Relaxed point defects in NdSrPb2GaTi3O12 (P21)

Each is one defect in a periodic cell, named by the atoms that it adds and removes. Nearby atoms may have rearranged, and its site needn't be the most stable one. Unless it was free, the lattice is the bulk crystal's, which may come from another functional.

Al in place of one Ti atom (AlGa8Nd8O96Pb16Sr8Ti23, charge -1), loosely relaxed in r2SCAN:
160
Lattice="0 -11.1202 0 11.0914 -5.5601 0.0093 -0.0142 0 15.6247" pbc="T T T"
O 10.07 -13.99 0.01
Nd 6.947 -13.707 0.018
O 1.036 -11.208 0.01
O 6.568 -11.21 0.005
Nd 4.138 -10.933 0.006
Nd 9.689 -10.929 0.013
O 4.521 -8.436 0.007
O 10.065 -8.434 0.009
Nd 1.403 -8.152 0.015
Nd 6.952 -8.146 0.023
O 1.025 -5.658 0
O 6.571 -5.653 0.006
Nd 4.149 -5.366 0.009
Nd 9.701 -5.376 0.009
O 4.519 -2.864 0.005
Nd 1.401 -2.586 0.014
O 8.191 -15.204 1.596
O 2.886 -12.399 1.597
O 8.436 -12.402 1.58
O 2.646 -9.642 1.613
O 8.193 -9.644 1.606
O 2.891 -6.835 1.576
O 8.432 -6.84 1.579
O 2.644 -4.082 1.594
Ga 4.16 -8.292 1.95
Ti 6.915 -5.516 1.949
O 10.943 -15.48 2.038
Ga 9.705 -13.852 1.954
O 5.746 -12.702 2.036
Ti 1.362 -11.078 1.971
Ti 6.896 -11.074 1.952
O 5.397 -9.926 2.029
O 10.94 -9.925 2.033
Ga 9.7 -8.294 1.957
O 0.196 -7.135 2.037
O 5.739 -7.137 2.038
Ti 1.36 -5.524 1.95
O 5.393 -4.368 2.03
Ga 4.162 -2.737 1.954
O 0.19 -1.573 2.026
O 9.512 -13.986 3.901
Pb 6.894 -13.745 3.927
O 1.543 -11.168 3.914
O 7.137 -11.193 3.884
Pb 9.722 -10.977 3.934
O 3.974 -8.421 3.892
O 9.54 -8.419 3.911
Pb 1.33 -8.244 3.937
Pb 6.852 -8.182 3.937
O 1.582 -5.605 3.883
O 7.111 -5.624 3.886
Pb 4.182 -5.426 3.929
O 3.961 -2.872 3.901
Pb 1.338 -2.612 3.908
Pb 4.123 -10.966 3.962
Pb 9.761 -5.398 3.97
O 11.07 -15.367 5.774
Ti 9.72 -13.872 5.841
O 5.563 -12.586 5.77
O 5.514 -9.818 5.776
O 11.056 -9.801 5.786
Ti 4.08 -8.324 5.841
Ti 9.712 -8.238 5.839
O 0.024 -7.015 5.764
O 5.575 -7.037 5.769
O 5.493 -4.254 5.785
Ti 4.103 -2.677 5.83
O 0.054 -1.418 5.79
Al 1.388 -11.097 5.877
Ti 6.963 -11.054 5.898
Ti 1.397 -5.487 5.889
Ti 6.918 -5.496 5.895
O 2.758 -12.489 5.994
O 8.331 -12.542 6.021
O 2.746 -9.759 5.984
O 8.304 -9.753 6.03
O 2.782 -6.964 6.022
O 8.339 -6.971 6.026
O 2.738 -4.179 6.038
O 8.288 -4.201 6.034
O 9.868 -13.934 7.821
Sr 6.921 -13.847 7.797
O 6.753 -11.166 7.817
O 1.243 -11.132 7.796
Sr 4.141 -11.065 7.793
Sr 9.71 -11.077 7.81
O 4.313 -8.388 7.816
O 9.873 -8.38 7.816
Sr 1.372 -8.323 7.776
Sr 6.912 -8.286 7.794
O 1.208 -5.605 7.811
O 6.75 -5.608 7.819
Sr 4.159 -5.514 7.803
Sr 9.729 -5.504 7.796
O 4.306 -2.801 7.81
Sr 1.376 -2.713 7.8
O 8.322 -12.538 9.609
O 2.737 -9.741 9.623
O 8.275 -9.745 9.601
O 2.778 -6.979 9.598
O 8.325 -6.979 9.603
O 2.732 -4.186 9.596
O 8.276 -4.185 9.6
O 2.779 -1.419 9.614
Ti 9.691 -13.828 9.731
Ti 1.395 -11.048 9.698
Ti 4.142 -8.269 9.728
Ti 9.688 -8.272 9.726
Ti 4.148 -2.711 9.724
Ti 6.943 -11.046 9.787
Ti 1.402 -5.486 9.78
Ti 6.952 -5.487 9.784
O 0.023 -1.48 9.835
O 11.024 -15.383 9.862
O 5.572 -12.606 9.858
O 5.482 -9.826 9.862
O 11.026 -9.828 9.861
O 0.024 -7.043 9.852
O 5.571 -7.044 9.855
O 5.481 -4.265 9.854
Pb 6.92 -13.737 11.709
O 1.546 -11.219 11.731
O 7.11 -11.212 11.733
Pb 4.162 -10.961 11.713
Pb 9.751 -10.963 11.727
Pb 1.37 -8.19 11.699
Pb 6.914 -8.179 11.708
O 1.559 -5.658 11.727
O 7.1 -5.651 11.732
Pb 4.197 -5.403 11.723
Pb 9.774 -5.404 11.723
Pb 1.379 -2.582 11.697
O 9.5 -13.972 11.755
O 3.953 -8.403 11.754
O 9.503 -8.407 11.752
O 3.959 -2.851 11.75
O 10.884 -15.479 13.606
O 5.693 -12.711 13.603
O 5.333 -9.92 13.596
O 10.882 -9.922 13.603
O 0.145 -7.151 13.598
O 5.693 -7.15 13.605
O 5.341 -4.358 13.597
O 0.141 -1.588 13.608
Ti 9.72 -13.855 13.696
Ga 1.377 -11.067 13.683
Ga 6.916 -11.068 13.684
Ti 4.176 -8.296 13.693
Ti 9.722 -8.296 13.698
Ga 1.378 -5.509 13.681
Ga 6.927 -5.508 13.689
Ti 4.177 -2.735 13.692
O 2.892 -12.422 14.027
O 8.436 -12.422 14.035
O 2.646 -9.613 14.05
O 2.894 -6.861 14.033
O 8.436 -6.864 14.034
O 8.193 -15.176 14.061
O 8.189 -9.615 14.052
O 2.65 -4.058 14.053

Al in place of one Ti atom (AlGa8Nd8O96Pb16Sr8Ti23, charge +1), loosely relaxed in r2SCAN:
160
Lattice="0 -11.1202 0 11.0914 -5.5601 0.0093 -0.0142 0 15.6247" pbc="T T T"
O 10.077 -13.965 0.021
Nd 6.959 -13.698 0.013
O 1.026 -11.227 0.013
O 6.56 -11.227 0.022
O 4.529 -8.425 0.01
O 10.065 -8.422 0.015
Nd 1.411 -8.155 0
Nd 6.957 -8.144 0.015
O 0.995 -5.703 0.024
O 6.557 -5.681 0.023
O 4.526 -2.856 0.011
Nd 1.406 -2.578 0.001
O 8.174 -15.198 1.592
O 2.903 -12.387 1.598
O 8.462 -12.385 1.589
O 2.625 -9.636 1.589
O 8.177 -9.634 1.602
O 2.912 -6.816 1.561
O 8.445 -6.83 1.582
O 2.625 -4.073 1.581
Ga 4.15 -8.294 1.947
Ti 1.396 -5.501 1.944
Ti 6.93 -5.501 1.947
O 10.919 -15.518 2.038
Ga 9.707 -13.862 1.959
Ti 1.374 -11.064 1.956
Ti 6.916 -11.052 1.951
O 5.37 -9.955 2.049
O 10.923 -9.972 2.036
Ga 9.707 -8.298 1.958
O 5.369 -4.401 2.038
Ga 4.166 -2.739 1.957
O 5.78 -12.75 2.085
O 0.271 -7.231 2.134
O 5.764 -7.189 2.108
O 0.229 -1.62 2.063
O 9.445 -14 3.887
Pb 6.925 -13.709 3.949
O 7.161 -11.196 3.878
O 1.575 -11.15 3.913
Pb 9.726 -10.992 3.945
O 3.794 -8.43 3.864
O 9.481 -8.421 3.898
O 1.619 -5.612 3.879
O 7.152 -5.621 3.881
Pb 4.193 -5.448 3.939
O 3.882 -2.878 3.889
Pb 1.351 -2.586 3.939
Pb 4.138 -10.991 3.952
Pb 1.336 -8.232 3.997
Pb 6.907 -8.158 3.969
Pb 9.756 -5.427 3.963
O 5.563 -12.58 5.722
O 0.024 -9.773 5.716
O 5.521 -9.791 5.714
O 0.043 -7.02 5.693
O 5.569 -7.031 5.691
O 11.07 -9.787 5.764
O 5.515 -4.234 5.761
Ti 4.094 -2.681 5.847
O 0.051 -1.398 5.759
Ti 9.703 -13.889 5.866
Al 1.399 -11.092 5.877
Ti 6.965 -11.043 5.906
Ti 4.065 -8.347 5.884
Ti 9.714 -8.244 5.866
Ti 1.405 -5.479 5.906
Ti 6.917 -5.491 5.899
O 2.751 -12.493 5.996
O 8.333 -12.541 6.011
O 2.751 -9.761 6.011
O 8.313 -9.754 6.034
O 2.777 -6.971 6.026
O 8.33 -6.981 6.017
O 8.317 -4.209 6.039
O 2.754 -4.182 6.051
O 9.88 -13.926 7.797
Sr 6.913 -13.843 7.805
O 6.736 -11.158 7.797
O 1.223 -11.133 7.788
Sr 4.14 -11.073 7.811
Sr 9.706 -11.069 7.83
O 4.332 -8.375 7.797
O 9.878 -8.366 7.806
Sr 1.368 -8.316 7.798
Sr 6.917 -8.286 7.811
O 1.193 -5.611 7.802
O 6.74 -5.618 7.801
Sr 4.157 -5.511 7.822
Sr 9.719 -5.517 7.819
O 4.314 -2.787 7.799
Sr 1.374 -2.714 7.809
O 8.327 -12.532 9.59
O 2.736 -9.735 9.605
O 8.271 -9.738 9.59
O 2.783 -6.975 9.589
O 8.33 -6.972 9.599
O 2.725 -4.181 9.586
O 8.27 -4.179 9.581
O 2.782 -1.414 9.608
Ti 1.388 -11.043 9.688
Ti 9.686 -8.268 9.75
Ti 4.151 -2.707 9.736
Ti 9.685 -13.821 9.752
O 5.577 -12.605 9.848
Ti 6.938 -11.04 9.801
Ti 4.14 -8.261 9.752
O 0.024 -7.046 9.845
Ti 1.398 -5.48 9.793
Ti 6.95 -5.484 9.795
O 5.477 -4.266 9.842
O 0.026 -1.48 9.835
O 11.017 -15.382 9.852
O 5.48 -9.826 9.85
O 11.023 -9.827 9.85
O 5.574 -7.045 9.851
O 9.496 -13.97 11.749
Pb 6.909 -13.741 11.715
O 1.552 -11.212 11.73
O 7.117 -11.206 11.727
Pb 4.145 -10.959 11.714
Pb 9.753 -10.961 11.735
O 3.956 -8.408 11.745
O 9.504 -8.41 11.748
Pb 1.364 -8.201 11.697
Pb 6.908 -8.182 11.717
O 1.556 -5.652 11.724
O 7.104 -5.641 11.727
Pb 4.198 -5.395 11.727
Pb 9.776 -5.406 11.722
O 3.963 -2.853 11.747
Pb 1.382 -2.57 11.696
O 10.885 -15.467 13.611
O 5.688 -12.705 13.602
O 5.337 -9.918 13.596
O 10.887 -9.916 13.613
O 0.136 -7.142 13.584
O 5.687 -7.143 13.599
O 5.348 -4.354 13.601
O 0.131 -1.577 13.605
Ti 9.721 -13.846 13.701
Ga 1.373 -11.062 13.677
Ga 6.911 -11.065 13.682
Ti 4.177 -8.29 13.7
Ti 9.722 -8.289 13.701
Ga 1.373 -5.511 13.684
Ga 6.927 -5.507 13.689
Ti 4.18 -2.729 13.7
O 2.889 -12.427 14.02
O 8.43 -12.42 14.024
O 2.65 -9.619 14.048
O 2.888 -6.865 14.022
O 8.431 -6.863 14.027
O 8.194 -15.179 14.066
O 8.185 -9.616 14.053
O 2.645 -4.068 14.062
Nd 4.123 -10.929 15.618
Nd 9.664 -10.923 15.617
Nd 4.135 -5.364 15.615
Nd 9.68 -5.372 15.621
